Relaxed structures from a DFT study of Al(CH3CH(CH2)CH3)F adsorbed on Al/Ir-terminated IrAl(110)

They can include metastable forms and reference structures, such as a clean host or a free molecule. Learned potentials proposed many of the starting structures, and made any amorphous part.

A slab (Al33C4FH9Ir32), relaxed in rev-vdW-DF2 with the first 32 atoms held:
79
Lattice="10.4141 0 0 -3.4714 9.8185 0 0 0 25" pbc="T T F"
Ir 0.868 1.227 6
Al 3.471 1.227 6
Ir 6.075 1.227 6
Al 8.678 1.227 6
Al 0 3.682 6
Ir 2.603 3.682 6
Al 5.207 3.682 6
Ir 7.81 3.682 6
Ir -0.868 6.136 6
Al 1.736 6.136 6
Ir 4.339 6.136 6
Al 6.943 6.136 6
Al -1.736 8.591 6
Ir 0.868 8.591 6
Al 3.471 8.591 6
Ir 6.075 8.591 6
Al 0 0 8.126
Ir 2.603 0 8.126
Al 5.207 0 8.126
Ir 7.81 0 8.126
Ir -0.868 2.455 8.126
Al 1.736 2.455 8.126
Ir 4.339 2.455 8.126
Al 6.943 2.455 8.126
Al -1.736 4.909 8.126
Ir 0.868 4.909 8.126
Al 3.471 4.909 8.126
Ir 6.075 4.909 8.126
Ir -2.603 7.364 8.126
Al 0 7.364 8.126
Ir 2.603 7.364 8.126
Al 5.207 7.364 8.126
Ir 0.872 1.224 10.199
Ir 6.066 1.232 10.197
Ir 2.617 3.677 10.213
Ir 7.803 3.689 10.197
Ir -0.873 6.14 10.193
Ir 4.348 6.125 10.213
Ir 0.863 8.595 10.193
Ir 6.08 8.588 10.199
Al 3.467 1.225 10.269
Al 8.682 1.224 10.271
Al 0.002 3.679 10.255
Al 5.199 3.688 10.318
Al 1.74 6.133 10.279
Al 6.943 6.141 10.27
Al -1.735 8.591 10.279
Al 3.475 8.59 10.255
Ir 2.613 0.009 12.279
Ir -0.846 2.462 12.266
Ir 0.835 4.894 12.261
Ir 2.606 7.4 12.26
Ir 7.805 7.352 12.279
Ir 4.34 9.795 12.266
Al 6.983 2.426 12.429
Ir 4.35 2.452 12.351
Ir 6.08 4.899 12.352
Al -0.001 0.001 12.506
Al 5.209 0.023 12.545
Al 1.76 2.467 12.538
Al 8.657 4.9 12.545
Al 5.204 7.336 12.538
Al 0.005 7.36 12.495
Al 3.373 4.979 12.726
Al 5.126 3.738 14.433
F 3.625 4.8 14.587
H 6.756 1.044 15.215
H 8.212 3.153 15.231
C 6.681 1.114 16.314
C 8.114 3.185 16.331
C 5.583 3.405 16.322
H 5.724 0.66 16.614
H 8.199 4.237 16.644
H 7.496 0.5 16.73
H 8.972 2.633 16.745
H 4.649 2.976 16.737
C 6.787 2.568 16.777
H 5.651 4.424 16.751
H 6.785 2.561 17.885

A slab (Al33C4FH9Ir32), relaxed in rev-vdW-DF2 with the first 32 atoms held:
79
Lattice="10.4141 0 0 -3.4714 9.8185 0 0 0 25" pbc="T T F"
Ir 0.868 1.227 6
Al 3.471 1.227 6
Ir 6.075 1.227 6
Al 8.678 1.227 6
Al 0 3.682 6
Ir 2.603 3.682 6
Al 5.207 3.682 6
Ir 7.81 3.682 6
Ir -0.868 6.136 6
Al 1.736 6.136 6
Ir 4.339 6.136 6
Al 6.943 6.136 6
Al -1.736 8.591 6
Ir 0.868 8.591 6
Al 3.471 8.591 6
Ir 6.075 8.591 6
Al 0 0 8.126
Ir 2.603 0 8.126
Al 5.207 0 8.126
Ir 7.81 0 8.126
Ir -0.868 2.455 8.126
Al 1.736 2.455 8.126
Ir 4.339 2.455 8.126
Al 6.943 2.455 8.126
Al -1.736 4.909 8.126
Ir 0.868 4.909 8.126
Al 3.471 4.909 8.126
Ir 6.075 4.909 8.126
Ir -2.603 7.364 8.126
Al 0 7.364 8.126
Ir 2.603 7.364 8.126
Al 5.207 7.364 8.126
Ir 0.873 1.224 10.194
Ir 6.07 1.229 10.198
Ir 2.608 3.679 10.194
Ir 7.803 3.692 10.211
Ir -0.881 6.142 10.212
Ir 4.345 6.13 10.198
Ir 0.864 8.594 10.199
Ir 6.084 8.586 10.198
Al 3.471 1.228 10.278
Al 8.676 1.229 10.254
Al -0.004 3.685 10.281
Al 5.205 3.676 10.267
Al 1.733 6.138 10.256
Al 6.95 6.131 10.315
Al -1.731 8.594 10.27
Al 3.467 8.593 10.272
Ir 7.809 0.025 12.263
Ir 9.543 2.419 12.263
Ir 4.345 2.466 12.278
Ir 0.899 4.924 12.263
Ir 6.072 4.914 12.343
Ir 2.578 7.356 12.267
Ir -0.876 9.811 12.279
Al 5.163 7.393 12.44
Ir 7.799 7.36 12.351
Al 5.208 0 12.506
Al 1.731 2.458 12.498
Al 6.946 2.482 12.538
Al 3.494 4.921 12.549
Al -0.028 7.35 12.54
Al 6.939 9.791 12.542
Al -1.634 4.835 12.739
Al 7.038 6.079 14.418
F 8.511 5.02 14.625
H 4.719 7.736 15.029
H 6.825 9.072 15.501
H 8.804 0.072 16.031
C 5.198 7.707 16.036
C 6.139 6.491 16.116
C 5.975 9.013 16.202
H 5.564 5.575 16.355
H 6.867 6.62 16.937
H 3.446 6.712 16.876
C 4.048 7.618 17.042
H 3.38 8.49 16.962
H 6.389 9.083 17.222
H 4.44 7.581 18.072

A slab (Al33C4FH9Ir32), relaxed in rev-vdW-DF2 with the first 32 atoms held:
79
Lattice="10.4141 0 0 -3.4714 9.8185 0 0 0 25" pbc="T T F"
Ir 0.868 1.227 6
Al 3.471 1.227 6
Ir 6.075 1.227 6
Al 8.678 1.227 6
Al 0 3.682 6
Ir 2.603 3.682 6
Al 5.207 3.682 6
Ir 7.81 3.682 6
Ir -0.868 6.136 6
Al 1.736 6.136 6
Ir 4.339 6.136 6
Al 6.943 6.136 6
Al -1.736 8.591 6
Ir 0.868 8.591 6
Al 3.471 8.591 6
Ir 6.075 8.591 6
Al 0 0 8.126
Ir 2.603 0 8.126
Al 5.207 0 8.126
Ir 7.81 0 8.126
Ir -0.868 2.455 8.126
Al 1.736 2.455 8.126
Ir 4.339 2.455 8.126
Al 6.943 2.455 8.126
Al -1.736 4.909 8.126
Ir 0.868 4.909 8.126
Al 3.471 4.909 8.126
Ir 6.075 4.909 8.126
Ir -2.603 7.364 8.126
Al 0 7.364 8.126
Ir 2.603 7.364 8.126
Al 5.207 7.364 8.126
Ir 0.862 1.234 10.197
Ir 6.088 1.222 10.211
Ir 2.599 3.685 10.194
Ir 7.819 3.672 10.211
Ir -0.863 6.134 10.198
Ir 4.335 6.14 10.194
Ir 0.871 8.588 10.199
Ir 6.066 8.596 10.197
Al 3.474 1.225 10.256
Al 8.671 1.233 10.314
Al 0.002 3.687 10.268
Al 5.212 3.678 10.282
Al 1.736 6.136 10.278
Al 6.945 6.135 10.255
Al -1.732 8.589 10.272
Al 3.466 8.588 10.268
Ir 2.628 0.008 12.267
Ir 7.821 0.003 12.346
Ir -0.865 2.447 12.343
Ir 4.309 2.44 12.264
Ir 0.863 4.897 12.278
Ir 6.078 4.943 12.264
Ir 7.812 7.338 12.264
Ir 2.612 7.37 12.278
Al -3.427 9.788 12.437
Al 5.235 0.013 12.539
Al 1.714 2.442 12.55
Al 3.476 4.905 12.498
Al 8.675 4.881 12.539
Al -0.001 7.364 12.506
Al 5.21 7.389 12.54
Al 6.842 2.527 12.744
Al 8.589 1.276 14.417
F 7.12 2.338 14.631
H -3.149 9.191 15.044
H 5.004 8.135 15.485
C 6.781 9.287 16.044
C 9.477 0.798 16.105
H 6.366 7.139 16.062
C 5.838 8.095 16.206
H -0.244 1.636 16.311
H 1.692 0.235 16.907
H 8.755 0.783 16.942
H -1.944 8.282 17
C -2.496 9.233 17.067
H 5.396 8.093 17.216
H -2.894 9.325 18.091

A slab (Al33C4FH9Ir32), relaxed in rev-vdW-DF2 with the first 32 atoms held:
79
Lattice="10.4141 0 0 -3.4714 9.8185 0 0 0 25" pbc="T T F"
Ir 0.868 1.227 6
Al 3.471 1.227 6
Ir 6.075 1.227 6
Al 8.678 1.227 6
Al 0 3.682 6
Ir 2.603 3.682 6
Al 5.207 3.682 6
Ir 7.81 3.682 6
Ir -0.868 6.136 6
Al 1.736 6.136 6
Ir 4.339 6.136 6
Al 6.943 6.136 6
Al -1.736 8.591 6
Ir 0.868 8.591 6
Al 3.471 8.591 6
Ir 6.075 8.591 6
Al 0 0 8.126
Ir 2.603 0 8.126
Al 5.207 0 8.126
Ir 7.81 0 8.126
Ir -0.868 2.455 8.126
Al 1.736 2.455 8.126
Ir 4.339 2.455 8.126
Al 6.943 2.455 8.126
Al -1.736 4.909 8.126
Ir 0.868 4.909 8.126
Al 3.471 4.909 8.126
Ir 6.075 4.909 8.126
Ir -2.603 7.364 8.126
Al 0 7.364 8.126
Ir 2.603 7.364 8.126
Al 5.207 7.364 8.126
Ir 0.863 1.23 10.199
Ir 6.079 1.224 10.193
Ir 2.596 3.692 10.212
Ir 7.815 3.679 10.194
Ir -0.861 6.13 10.197
Ir 4.327 6.141 10.211
Ir 0.876 8.586 10.197
Ir 6.071 8.595 10.199
Al 3.467 1.228 10.257
Al 8.678 1.228 10.279
Al -0.002 3.677 10.266
Al 5.203 3.686 10.28
Al 1.743 6.13 10.315
Al 6.941 6.14 10.258
Al -1.739 8.593 10.272
Al 3.477 8.595 10.265
Ir 2.598 0.022 12.268
Ir 4.336 2.421 12.262
Ir -0.862 2.47 12.278
Ir 0.863 4.915 12.345
Ir 6.106 4.923 12.263
Ir 2.595 7.366 12.344
Ir 7.788 7.361 12.269
Ir 4.327 9.809 12.277
Al -0.044 7.394 12.439
Al 10.411 0.001 12.508
Al 1.74 2.481 12.539
Al 6.939 2.457 12.495
Al 5.183 7.351 12.537
Al 1.727 9.794 12.54
Al -1.714 4.926 12.552
Al 3.569 4.84 12.737
Al 1.815 6.093 14.415
F 3.298 5.029 14.61
H 1.941 9.1 15.416
H -0.038 6.729 16.028
C 1.037 6.515 16.175
H 3.718 7.466 16.211
H 0.359 9.194 16.23
C 1.433 9.014 16.393
H 1.083 5.558 16.731
H 5.294 0 17.036
C 1.693 7.636 17.004
C 3.195 7.4 17.182
H 3.402 6.405 17.605
H 3.642 8.155 17.846
H 1.23 7.626 18.01

A slab (Al33C4FH9Ir32), relaxed in rev-vdW-DF2 with the first 32 atoms held:
79
Lattice="10.4141 0 0 -3.4714 9.8185 0 0 0 25" pbc="T T F"
Ir 0.868 1.227 6
Al 3.471 1.227 6
Ir 6.075 1.227 6
Al 8.678 1.227 6
Al 0 3.682 6
Ir 2.603 3.682 6
Al 5.207 3.682 6
Ir 7.81 3.682 6
Ir -0.868 6.136 6
Al 1.736 6.136 6
Ir 4.339 6.136 6
Al 6.943 6.136 6
Al -1.736 8.591 6
Ir 0.868 8.591 6
Al 3.471 8.591 6
Ir 6.075 8.591 6
Al 0 0 8.126
Ir 2.603 0 8.126
Al 5.207 0 8.126
Ir 7.81 0 8.126
Ir -0.868 2.455 8.126
Al 1.736 2.455 8.126
Ir 4.339 2.455 8.126
Al 6.943 2.455 8.126
Al -1.736 4.909 8.126
Ir 0.868 4.909 8.126
Al 3.471 4.909 8.126
Ir 6.075 4.909 8.126
Ir -2.603 7.364 8.126
Al 0 7.364 8.126
Ir 2.603 7.364 8.126
Al 5.207 7.364 8.126
Ir 0.877 1.216 10.211
Ir 6.07 1.23 10.194
Ir 2.608 3.68 10.199
Ir 7.806 3.685 10.194
Ir -0.876 6.14 10.197
Ir 4.343 6.133 10.198
Ir 0.86 8.598 10.197
Ir 6.087 8.587 10.211
Al 3.473 1.233 10.268
Al 8.684 1.224 10.281
Al 0.003 3.68 10.256
Al 5.208 3.682 10.278
Al 1.739 6.134 10.272
Al 6.938 6.133 10.267
Al -1.744 8.596 10.314
Al 3.474 8.589 10.255
Ir 4.335 2.445 12.278
Ir -0.864 2.488 12.264
Ir 0.869 4.883 12.267
Ir 6.085 4.918 12.278
Ir -2.596 7.363 12.343
Ir 2.628 7.371 12.264
Ir -0.867 9.808 12.346
Ir 4.308 9.804 12.264
Al 0.043 7.332 12.437
Al 1.732 2.424 12.539
Al 6.948 2.451 12.498
Al -1.732 4.934 12.55
Al 3.471 4.91 12.506
Al 5.232 7.376 12.539
Al 1.713 9.807 12.539
Al 10.312 0.071 12.744
Al -1.812 8.659 14.416
F -3.303 9.691 14.63
H 0.69 7.258 15.046
H 0.943 9.743 15.475
C 0.442 7.688 16.044
C -1.068 7.984 16.107
H 2.334 8.787 16.051
C 1.258 8.972 16.198
H -1.632 7.055 16.317
H 0.333 5.69 16.917
H -1.289 8.675 16.941
H 1.95 6.434 17.008
C 0.869 6.638 17.073
H 1.118 9.395 17.207
H 0.649 6.988 18.095
